Relaxed structures from a DFT study of these cases:
- an O vacancy near the interface of amorphous HfO2 on amorphous InGa3Zn2O8
- an O vacancy with added H near the interface of amorphous HfO2 on amorphous InGa3Zn2O8

They can include metastable forms and reference structures, such as a clean host or a free molecule. Learned potentials proposed many of the starting structures, and made any amorphous part.

A periodic cell (Ga30HHf40In10O159Zn20, charge +1), relaxed in HSE06:
260
Lattice="11 0 0 0 11 0 0 0 25.96" pbc="T T T"
O 6.303 8.402 0.006
Ga 0.868 4.854 0.187
O 0.628 1.332 0.376
Ga 1.811 9.354 0.564
O 4.508 5.757 0.736
O 4.296 10.994 0.66
O 0.56 8.034 0.811
O 10.275 5.844 0.942
O 3.455 8.472 0.913
Zn 4.76 1.898 0.995
In 9.731 2.448 1.095
O 7.711 9.969 1.317
Zn 7.285 0.859 1.715
O 1.828 5.508 1.676
O 7.185 5.87 1.713
Zn 7.085 7.977 1.784
In 9.777 9.827 1.843
O 1.018 10.364 1.941
Ga 1.389 1.295 2.128
O 6.214 2.628 2.148
Zn 5.706 4.591 2.091
Ga 4.499 9.785 2.096
O 3.141 2.028 2.178
Ga 0.508 6.773 2.268
O 9.04 7.795 2.348
O 0.575 3.025 2.384
In 3.458 6.776 2.449
O 9.336 0.875 2.476
Ga 8.895 5.621 2.54
O 8.898 3.735 2.553
Zn 2.614 3.845 2.691
O 5.215 8.087 2.858
O 5.767 0.061 2.99
O 1.709 7.861 3.151
O 4.218 4.918 3.366
O 10.59 5.793 3.549
O 3.33 10.183 3.465
Zn 7.544 2.893 3.626
Zn 4.041 1.024 3.701
Ga 1.502 9.672 3.724
Ga 0.147 4.065 3.877
O 10.275 9.662 3.993
O 1.161 0.766 4.072
O 8.183 6.068 4.303
In 10.074 0.807 4.505
In 9.032 7.976 4.491
Ga 6.734 10.664 4.478
O 1.882 4.258 4.558
Ga 5.436 7.887 4.703
O 7.081 8.899 4.684
O 3.465 6.905 4.868
O 8.013 0.975 4.95
O 10.231 2.968 5.034
O 6.605 3.592 5.105
Ga 3.436 5.06 5.141
O 3.695 1.979 5.276
Ga 7.217 5.218 5.568
O 1.595 9.329 5.578
O 5.894 6.46 5.725
O 5.869 0.24 5.994
In 1.898 1.298 5.998
Ga 2.73 8.036 6.088
Zn 5.068 2.934 6.175
O 4.537 8.717 6.317
O 9.711 7.926 6.451
O 10.783 0.361 6.564
Zn 10.985 9.361 6.654
Ga 7.445 1.123 6.766
Ga 10.427 3.404 6.799
O 4.045 4.56 6.82
Ga 4.709 10.397 7.103
O 1.043 2.668 7.312
O 7.973 5.194 7.276
O 10.558 5.155 7.266
O 3.008 0.055 7.377
Zn 5.603 7.283 7.397
O 6.318 2.334 7.579
O 9.087 2.344 7.606
Ga 9.169 6.595 7.586
O 2.002 7.428 7.663
O 8.29 10.795 7.816
Ga 9.911 0.657 8.229
O 7.365 7.666 8.223
Zn 0.936 5.865 8.278
O 5.743 10.375 8.615
In 7.682 3.623 8.707
Ga 4.186 4.715 8.734
O 0.363 9.869 8.655
Ga 7.432 9.433 8.835
O 4.518 6.746 8.913
Ga 2.159 10.409 8.879
Zn 1.764 2.707 9.014
O 3.768 2.91 9.13
Zn 5.462 1.564 9.178
O 10.186 6.901 9.203
O 5.994 4.724 9.414
Ga 2.797 7.445 9.374
O 3.401 9.226 9.542
O 2.391 5.489 9.588
O 1.921 0.829 9.972
Ga 10.71 8.713 9.986
O 9.874 1.044 10.079
O 7.116 2.133 10.135
In 6.392 6.673 10.061
O 8.937 9.327 10.106
O 8.851 4.168 10.493
O 6.408 8.831 10.494
O 1.319 7.867 10.567
Ga 4.843 9.893 10.605
Ga 9.551 5.878 10.678
O 4.814 0.701 10.761
O 1.156 3.203 10.769
Ga 8.248 1.009 11.016
In 3.333 2.055 11.146
Zn 0.48 0.506 11.175
O 8.129 6.865 11.168
Ga 1.913 4.844 11.44
Zn 7.133 3.558 11.716
O 3.612 4.046 11.724
O 10.993 5.376 11.675
Ga 7.959 8.837 11.651
H 4.233 6.873 11.782
O 0.1 9.644 11.837
O 5.146 6.581 11.9
In 10.291 3.163 11.995
O 7.684 10.718 12.188
O 4.419 9.277 12.309
O 8.28 2.155 12.537
Ga 5.157 4.725 12.463
Ga 1.149 8.078 12.466
O 2.177 6.388 12.729
O 2.881 1.048 12.899
O 0.063 1.365 12.9
Zn 5.747 8.244 13.242
O 1.285 3.819 13.313
O 7.633 8.274 13.345
O 10.619 7.454 13.398
Zn 10.382 10.451 13.447
Zn 3.39 10.257 13.538
O 9.638 4.228 13.728
Hf 0.188 5.538 13.829
O 2.162 8.596 14.032
Hf 7.439 0.846 14.082
Hf 1.742 2.102 14.103
O 4.41 5.196 14.198
Zn 9.013 7.608 14.525
Hf 3.203 6.855 14.619
O 8.888 10.69 14.706
O 5.731 1.939 14.848
O 4.952 7.861 14.943
O 0.349 10.503 15.119
O 6.172 10.468 15.206
O 8.572 2.11 15.319
O 1.637 5.71 15.273
Hf 5.175 3.784 15.388
O 3.11 10.773 15.398
O 3.148 2.896 15.481
O 6.991 4.765 15.554
O 10.013 5.893 15.57
Hf 8.876 4.121 15.679
O 0.689 1.921 15.8
Hf 9.998 0.794 16.092
Hf 1.593 9.365 16.13
O 8.04 7.838 16.159
Hf 4.76 0.527 16.28
Hf 6.22 8.705 16.395
O 2.747 7.62 16.547
O 10.99 8.032 16.765
O 10.96 4.001 16.961
Hf 0.613 6.087 17.011
Hf 1.876 2.942 17.192
O 5.183 4.047 17.309
O 4.805 9.778 17.485
O 9.998 10.352 17.534
O 5.507 7.182 17.607
O 6.07 1.184 17.692
O 8.42 4.293 17.655
O 3.533 1.74 17.835
Hf 9.13 8.456 17.805
O 9.586 1.812 17.867
Hf 6.799 5.544 17.925
O 2.184 10.012 17.878
O 2.138 4.823 17.964
O 7.39 9.572 17.99
Hf 3.655 8.057 18.405
O 1.091 1.698 18.604
O 8.192 6.799 18.726
Hf 10.065 3.624 18.84
Hf 5.271 2.736 18.91
O 10.743 5.737 18.864
O 1.698 7.528 19.044
Hf 10.19 0.435 19.242
Hf 2.717 0.425 19.319
Hf 6.577 10.982 19.329
O 6.174 4.646 19.566
O 3.85 6.365 19.62
O 10.117 8.362 19.589
O 6.976 2.051 19.874
Hf 1.797 5.621 19.893
O 4.683 0.908 19.988
O 3.501 9.402 20.012
O 8.481 10.787 20.139
O 8.873 4.473 20.225
O 0.854 10.689 20.155
O 0.758 3.888 20.258
O 9.939 2.064 20.448
Hf 9.454 6.442 20.45
O 4.172 3.412 20.471
Hf 0.905 8.712 20.559
O 6.237 9.787 20.988
O 2.386 1.564 21.123
Hf 4.717 5.312 21.217
Hf 7.588 3.318 21.317
O 0.401 6.73 21.283
O 8.103 7.673 21.354
Hf 0.605 2.325 21.522
O 2.661 5.584 21.731
Hf 8.185 9.614 21.848
Hf 4.431 9.052 21.855
O 5.31 7.185 21.991
O 10.331 9.459 21.965
Hf 4.196 2.003 22.057
O 6.602 4.915 22.059
O 2.327 8.414 22.082
O 9.105 5.652 22.442
O 6.207 2.166 22.526
O 4.241 10.959 22.532
O 8.675 2.828 22.949
O 4.212 3.976 22.927
Hf 7.249 6.679 22.958
O 0.471 3.484 23.128
Hf 1.659 6.759 23.076
O 0.457 0.945 23.229
O 7.236 8.712 23.504
O 8.733 10.743 23.517
Hf 10.728 10.159 23.78
Hf 9.65 4.38 23.887
O 3.169 1.702 24.028
O 0.375 8.2 23.97
O 4.285 8.919 24.012
Hf 7.094 2.215 24.419
O 3.124 6.367 24.401
O 0.327 5.787 24.503
O 5.806 5.982 24.486
Hf 3.935 10.848 24.564
O 6.087 0.309 24.685
Hf 1.267 2.192 24.671
O 8.518 6.549 24.707
Hf 4.144 4.5 24.81
O 1.92 10.286 24.96
O 8.039 3.924 25.086
Hf 7.525 9.971 25.155
O 5.416 3.013 25.413
Hf 10.219 7.356 25.393
Hf 4.65 7.47 25.37
O 10.68 3.497 25.535
O 2.334 3.828 25.478
O 9.64 9.407 25.527
Zn 7.231 5.497 25.813
O 8.207 1.289 25.892

A periodic cell (Ga30HHf40In10O159Zn20, charge +2, net moment 1 μB), relaxed in HSE06:
260
Lattice="11 0 0 0 11 0 0 0 25.96" pbc="T T T"
O 6.314 8.395 0.013
Ga 0.868 4.851 0.204
O 0.63 1.325 0.371
Ga 1.819 9.345 0.562
O 4.509 5.751 0.729
O 4.287 10.988 0.656
O 0.608 7.988 0.781
O 10.272 5.834 0.947
O 3.466 8.469 0.912
Zn 4.756 1.891 1.002
In 9.731 2.439 1.095
O 7.71 9.964 1.333
Zn 7.28 0.856 1.722
O 1.834 5.495 1.691
O 7.194 5.875 1.718
Zn 7.096 7.975 1.799
In 9.778 9.837 1.856
O 1.011 10.348 1.934
Ga 1.393 1.286 2.127
O 6.218 2.62 2.146
Zn 5.723 4.586 2.11
Ga 4.499 9.776 2.095
O 3.143 2.02 2.183
Ga 0.513 6.769 2.272
O 9.073 7.801 2.336
O 0.583 3.016 2.384
O 9.338 0.875 2.481
O 8.896 3.724 2.544
Ga 8.91 5.604 2.535
In 3.46 6.77 2.457
Zn 2.634 3.837 2.705
O 5.216 8.078 2.86
O 5.765 0.053 2.987
O 1.71 7.857 3.152
O 4.234 4.918 3.374
O 3.329 10.17 3.462
Zn 7.56 2.871 3.623
O 10.601 5.781 3.55
Zn 4.039 1.007 3.701
Ga 1.502 9.662 3.732
Ga 0.178 4.061 3.879
O 10.292 9.662 4.005
O 1.171 0.75 4.07
O 8.198 6.068 4.29
In 10.09 0.811 4.509
In 9.054 7.97 4.485
Ga 6.748 10.649 4.463
O 1.907 4.255 4.572
Ga 5.445 7.881 4.702
O 7.097 8.885 4.666
O 8.026 0.963 4.944
O 3.466 6.899 4.881
O 10.252 2.968 5.03
O 6.612 3.59 5.083
Ga 3.461 5.059 5.161
O 3.703 1.943 5.287
Ga 7.223 5.213 5.539
O 1.614 9.32 5.593
O 5.902 6.45 5.713
O 5.889 0.214 5.987
In 1.914 1.244 6.011
Zn 5.08 2.916 6.147
Ga 2.753 8.03 6.114
O 4.568 8.693 6.333
O 9.724 7.92 6.449
O 10.808 0.356 6.57
Zn 10.995 9.357 6.659
Ga 7.455 1.087 6.758
Ga 10.48 3.4 6.79
O 4.093 4.542 6.839
Ga 4.736 10.373 7.104
O 1.088 2.659 7.302
O 10.555 5.143 7.3
O 7.945 5.216 7.27
O 3.036 0.018 7.399
Zn 5.656 7.257 7.399
O 6.34 2.331 7.544
O 9.131 2.339 7.585
Ga 9.165 6.604 7.59
O 2.067 7.426 7.71
O 8.32 10.786 7.822
Ga 9.933 0.663 8.233
Zn 0.951 5.899 8.271
O 7.388 7.66 8.26
In 7.726 3.606 8.623
O 5.771 10.39 8.614
O 0.397 9.859 8.66
Ga 4.226 4.684 8.762
O 4.583 6.649 8.904
Ga 7.461 9.434 8.863
Ga 2.2 10.354 8.9
Zn 1.789 2.683 9.008
Zn 5.488 1.508 9.136
O 3.801 2.891 9.142
O 10.215 6.915 9.187
Ga 2.869 7.402 9.435
O 6.07 4.622 9.633
O 2.407 5.479 9.611
O 3.462 9.188 9.584
O 1.958 0.796 9.975
O 7.185 2.053 10.021
Ga 10.736 8.716 9.989
O 9.907 1.067 10.089
In 6.399 6.685 10.136
O 8.97 9.332 10.126
O 8.87 4.172 10.441
O 6.459 8.872 10.518
Ga 9.576 5.888 10.642
O 1.343 7.867 10.582
Ga 4.879 9.898 10.657
O 4.88 0.718 10.784
O 1.16 3.179 10.757
Ga 8.278 1 11.023
In 3.35 2.011 11.138
Zn 0.502 0.509 11.176
O 8.189 6.876 11.188
Zn 7.068 3.55 11.408
Ga 1.893 4.831 11.418
O 3.595 4.002 11.725
O 10.994 5.356 11.654
Ga 8.001 8.819 11.689
O 0.123 9.663 11.848
In 10.259 3.184 11.941
O 5.268 6.614 11.896
O 7.824 10.714 12.235
Ga 4.948 4.948 12.425
O 4.51 9.376 12.379
O 8.107 2.227 12.505
Ga 1.165 8.098 12.463
O 2.127 6.358 12.77
O 2.822 1.045 12.888
O 10.978 1.389 12.883
Zn 5.721 8.093 13.163
O 1.301 3.808 13.304
O 10.633 7.474 13.391
O 7.633 8.255 13.385
Zn 10.313 10.44 13.428
Zn 3.416 10.292 13.557
O 9.692 4.206 13.726
Hf 0.225 5.559 13.803
O 2.172 8.622 14.029
Hf 7.419 0.861 14.076
Hf 1.643 2.07 14.072
O 4.41 5.205 14.214
H 7.019 5.339 14.421
Hf 3.182 6.894 14.617
Zn 9.049 7.647 14.554
O 8.854 10.679 14.737
O 5.678 1.915 14.83
O 4.965 7.827 14.941
O 7.032 4.667 15.108
O 0.333 10.545 15.092
O 6.166 10.47 15.23
O 8.562 2.105 15.3
O 1.642 5.713 15.291
Hf 5.003 3.693 15.374
O 3.072 10.822 15.4
O 3.088 2.92 15.475
O 10.025 5.924 15.532
Hf 9.04 4.071 15.685
O 0.621 1.959 15.804
Hf 9.962 0.779 16.097
Hf 1.579 9.412 16.122
O 8.03 7.798 16.198
Hf 4.754 0.473 16.308
Hf 6.217 8.691 16.368
O 2.709 7.65 16.544
O 10.959 8.079 16.75
O 10.883 4.034 16.94
Hf 0.6 6.15 17.002
Hf 1.819 2.951 17.198
O 5.348 4.058 17.239
O 8.292 4.395 17.518
O 4.768 9.743 17.454
O 5.481 7.192 17.621
O 9.979 10.385 17.564
O 6.031 1.183 17.711
O 3.502 1.804 17.843
Hf 9.106 8.495 17.832
O 9.539 1.868 17.862
O 2.154 10.069 17.87
O 2.092 4.823 17.961
O 7.363 9.599 17.989
Hf 6.769 5.636 18.089
Hf 3.623 8.067 18.413
O 1.043 1.725 18.609
O 10.692 5.763 18.833
O 8.159 6.88 18.801
Hf 5.252 2.759 18.91
Hf 10.009 3.674 18.853
O 1.66 7.539 19.021
Hf 2.689 0.459 19.334
Hf 10.166 0.495 19.253
Hf 6.571 0.006 19.359
O 6.076 4.691 19.625
O 3.808 6.382 19.633
O 10.109 8.383 19.598
O 6.949 2.091 19.877
Hf 1.769 5.643 19.896
O 4.662 0.92 19.986
O 3.459 9.421 20.007
O 8.75 4.524 20.132
O 0.679 3.922 20.243
O 0.823 10.724 20.158
O 8.471 10.815 20.158
O 9.879 2.125 20.461
O 4.141 3.412 20.474
Hf 9.452 6.462 20.468
Hf 0.894 8.742 20.567
O 6.229 9.794 20.998
O 2.352 1.601 21.125
Hf 4.683 5.307 21.258
O 0.395 6.749 21.274
Hf 7.594 3.318 21.36
O 8.117 7.681 21.386
Hf 0.569 2.355 21.54
O 2.621 5.567 21.733
Hf 4.411 9.053 21.861
Hf 8.184 9.623 21.873
O 5.305 7.185 21.989
O 10.334 9.473 21.97
Hf 4.178 2.011 22.066
O 6.584 4.904 22.085
O 2.32 8.412 22.082
O 9.094 5.591 22.394
O 6.199 2.169 22.524
O 4.215 10.962 22.522
O 4.198 3.981 22.938
O 8.668 2.825 22.985
Hf 7.244 6.669 22.962
O 0.462 3.507 23.133
Hf 1.648 6.756 23.091
O 0.443 0.959 23.225
O 7.258 8.7 23.527
O 8.737 10.744 23.532
Hf 10.735 10.163 23.794
Hf 9.626 4.406 23.93
O 3.159 1.702 24.027
O 0.352 8.193 23.962
O 4.293 8.921 24.007
Hf 7.084 2.203 24.435
O 3.13 6.373 24.392
O 0.326 5.787 24.514
O 5.814 5.986 24.489
Hf 3.927 10.849 24.565
O 6.077 0.3 24.677
Hf 1.26 2.2 24.672
O 8.554 6.465 24.674
Hf 4.14 4.503 24.833
O 1.91 10.272 24.95
O 8.031 3.897 25.131
Hf 7.525 9.979 25.175
O 5.404 3.004 25.414
Hf 10.218 7.359 25.406
Hf 4.657 7.475 25.373
O 10.679 3.494 25.54
O 2.33 3.829 25.483
O 9.645 9.4 25.541
Zn 7.221 5.487 25.822
O 8.198 1.257 25.891

A periodic cell (Ga30Hf40In10O160Zn20), relaxed in r2SCAN:
260
Lattice="11 0 0 0 11 0 0 0 25.96" pbc="T T T"
Ga 0.874 4.83 0.223
O 0.644 1.316 0.326
Ga 1.841 9.33 0.528
O 4.274 10.979 0.64
O 4.523 5.733 0.69
O 0.643 7.956 0.741
O 10.282 5.801 0.93
O 3.483 8.451 0.89
Zn 4.783 1.873 1.003
In 9.735 2.441 1.074
O 7.697 9.957 1.321
Zn 7.299 0.85 1.73
O 1.853 5.498 1.688
O 7.187 5.866 1.695
Zn 7.103 7.967 1.796
In 9.794 9.827 1.817
O 1.032 10.341 1.872
Ga 1.403 1.288 2.093
O 3.161 2.015 2.149
O 6.251 2.594 2.115
Zn 5.777 4.544 2.131
Ga 4.518 9.759 2.081
O 0.597 3.047 2.321
Ga 0.514 6.765 2.263
O 9.089 7.772 2.262
O 9.354 0.861 2.431
O 8.875 3.702 2.524
Ga 8.899 5.576 2.519
In 3.474 6.765 2.466
Zn 2.666 3.824 2.687
O 5.255 8.059 2.824
O 5.757 0.039 2.953
O 1.698 7.859 3.142
O 4.275 4.888 3.342
O 3.333 10.142 3.435
O 10.586 5.782 3.542
Zn 7.593 2.789 3.642
Zn 4.031 0.977 3.697
Ga 1.486 9.671 3.694
Ga 0.199 4.059 3.862
O 10.338 9.63 3.938
O 1.182 0.75 3.997
O 8.147 6.046 4.245
In 9.102 7.924 4.444
Ga 6.75 10.62 4.429
In 10.095 0.783 4.472
O 1.927 4.283 4.527
O 7.141 8.859 4.625
Ga 5.504 7.849 4.681
O 8.006 0.978 4.847
O 3.487 6.895 4.814
O 10.263 2.938 4.972
O 6.594 3.52 5.071
Ga 3.507 5.045 5.13
O 3.662 1.943 5.249
Ga 7.211 5.154 5.519
O 1.661 9.371 5.562
O 5.875 6.39 5.699
O 5.872 0.221 5.936
In 1.902 1.17 6.013
Ga 2.812 8.07 6.043
Zn 5.068 2.838 6.14
O 4.627 8.67 6.308
O 9.76 7.884 6.401
O 10.833 0.283 6.487
Ga 7.454 1.111 6.696
Ga 10.446 3.378 6.75
Zn 0.055 9.275 6.662
O 4.09 4.484 6.802
O 10.505 5.16 7.11
Ga 4.776 10.352 7.095
O 1.049 2.631 7.3
O 7.892 5.164 7.252
O 9.045 2.276 7.419
Zn 5.681 7.198 7.409
O 3.081 10.994 7.426
Ga 9.082 6.6 7.539
O 6.284 2.265 7.584
O 2.114 7.467 7.643
O 8.285 10.697 7.663
Zn 0.95 5.952 7.933
Ga 9.886 0.611 8.073
O 7.416 7.62 8.216
In 7.72 3.532 8.636
O 0.475 9.716 8.608
O 5.769 10.324 8.642
Ga 4.239 4.624 8.682
Ga 7.466 9.394 8.819
O 4.572 6.602 8.912
Ga 2.224 10.32 8.921
Zn 1.853 2.593 8.971
O 10.241 6.934 9.085
Zn 5.503 1.38 9.163
O 3.827 2.887 9.241
O 2.325 5.462 9.39
Ga 2.85 7.383 9.404
O 6.02 4.529 9.626
O 3.424 9.142 9.729
O 9.912 0.929 9.85
O 1.914 0.777 9.942
Ga 10.711 8.688 9.945
O 7.265 1.947 10.087
O 9.132 4.164 10.054
O 8.926 9.301 10.107
In 6.311 6.567 10.246
Ga 9.567 5.894 10.475
O 6.434 8.757 10.542
O 1.278 7.701 10.662
Ga 4.901 9.845 10.739
O 4.802 0.674 10.806
O 1.459 3.13 10.838
Ga 1.562 4.931 10.99
Zn 0.429 0.6 11.133
Ga 8.45 0.87 11.073
Zn 6.137 3.246 11.201
O 8.178 6.784 11.176
In 3.251 1.964 11.273
O 10.857 5.232 11.669
Ga 7.993 8.72 11.682
O 0 9.66 11.835
In 9.668 3.323 11.932
O 5.161 6.468 12.009
O 4.489 3.412 12.264
O 10.044 1.33 12.352
O 7.938 10.591 12.352
O 2.283 5.712 12.539
Ga 0.979 8.179 12.457
O 4.746 9.442 12.534
O 7.389 1.921 12.649
O 7.488 3.394 12.632
Ga 4.072 5.151 12.592
O 2.38 0.72 12.758
Zn 5.77 7.931 13.221
Zn 9.995 10.483 13.334
O 7.689 8.149 13.408
O 10.758 7.237 13.456
Zn 3.352 10.169 13.51
O 1.223 3.354 13.743
O 9.699 4.175 13.811
Hf 0.384 5.257 13.813
O 2.244 8.469 13.8
Hf 7.28 0.656 14.257
Hf 1.817 1.652 14.437
O 4.21 5.309 14.457
Zn 9.037 7.394 14.539
O 0.379 10.787 14.821
Hf 3.216 7.092 14.88
O 5.697 1.891 14.964
O 5.024 7.895 15.032
O 8.799 10.556 14.976
O 8.501 2.085 15.295
Hf 5.177 3.793 15.317
O 1.668 5.8 15.321
O 5.979 10.466 15.32
O 2.982 10.801 15.396
O 6.934 4.83 15.488
O 3.264 2.577 15.621
Hf 8.769 4.11 15.628
O 9.98 5.835 15.569
Hf 9.923 0.842 16.114
O 0.726 1.782 16.141
O 7.964 7.748 16.222
Hf 1.304 9.605 16.326
Hf 4.615 0.678 16.352
Hf 6.218 8.776 16.477
O 2.68 7.966 16.602
O 10.922 8.031 16.691
O 10.942 3.977 16.983
Hf 0.495 6.046 16.973
O 5.164 4.044 17.234
Hf 1.866 2.969 17.343
O 10.364 10.358 17.47
O 8.375 4.315 17.615
O 6.02 1.254 17.704
O 5.436 7.261 17.661
O 4.833 9.867 17.681
Hf 9.131 8.472 17.784
O 9.475 1.762 17.906
Hf 6.783 5.645 17.863
O 7.522 9.73 17.93
O 2.132 10.228 17.943
O 3.493 1.804 18.01
O 2.102 4.904 17.977
Hf 3.624 8.19 18.48
O 8.177 6.864 18.724
O 1.018 1.862 18.802
Hf 10.008 3.628 18.838
O 10.688 5.804 18.84
Hf 5.287 2.834 18.922
O 1.655 7.654 19.066
Hf 6.54 0.042 19.33
Hf 10.159 0.436 19.287
Hf 2.728 0.507 19.48
O 6.074 4.799 19.476
O 10.093 8.468 19.571
O 3.795 6.486 19.664
O 6.986 2.127 19.864
Hf 1.75 5.722 19.897
O 4.715 0.971 20.068
O 3.411 9.508 20.087
O 8.798 4.519 20.162
O 8.447 10.836 20.165
O 0.665 4.003 20.287
O 0.824 10.784 20.258
Hf 9.435 6.461 20.449
O 9.857 2.105 20.471
O 4.175 3.459 20.48
Hf 0.884 8.781 20.623
O 6.209 9.782 20.958
O 2.397 1.656 21.2
Hf 4.707 5.353 21.209
O 0.369 6.79 21.274
O 8.093 7.682 21.344
Hf 7.668 3.297 21.366
Hf 0.577 2.384 21.501
O 2.625 5.586 21.723
Hf 4.418 9.063 21.899
Hf 8.159 9.623 21.86
O 6.616 4.905 21.998
O 5.317 7.196 22.005
O 10.3 9.475 21.969
Hf 4.235 2.054 22.096
O 2.321 8.421 22.115
O 9.106 5.612 22.395
O 6.25 2.163 22.524
O 4.241 10.981 22.53
O 4.243 4.019 22.93
O 8.717 2.817 23.004
Hf 7.253 6.659 22.951
O 0.474 3.524 23.107
Hf 1.647 6.744 23.102
O 0.439 0.961 23.198
O 7.253 8.694 23.508
O 8.716 10.759 23.514
Hf 10.721 10.174 23.793
Hf 9.642 4.422 23.935
O 0.328 8.192 23.942
O 3.187 1.725 24.035
O 4.306 8.927 24.014
Hf 7.114 2.189 24.441
O 3.137 6.379 24.378
O 0.33 5.786 24.51
O 5.833 5.97 24.454
Hf 1.266 2.203 24.638
Hf 3.92 10.858 24.569
O 6.073 0.296 24.671
O 8.551 6.455 24.672
Hf 4.155 4.492 24.846
O 1.907 10.258 24.904
O 8.049 3.889 25.144
Hf 7.519 9.981 25.173
O 5.426 2.99 25.395
Hf 10.213 7.356 25.409
Hf 4.673 7.459 25.369
O 10.691 3.483 25.509
O 2.334 3.834 25.466
O 9.643 9.404 25.523
Zn 7.205 5.472 25.813
O 8.222 1.216 25.86
O 6.338 8.373 25.945
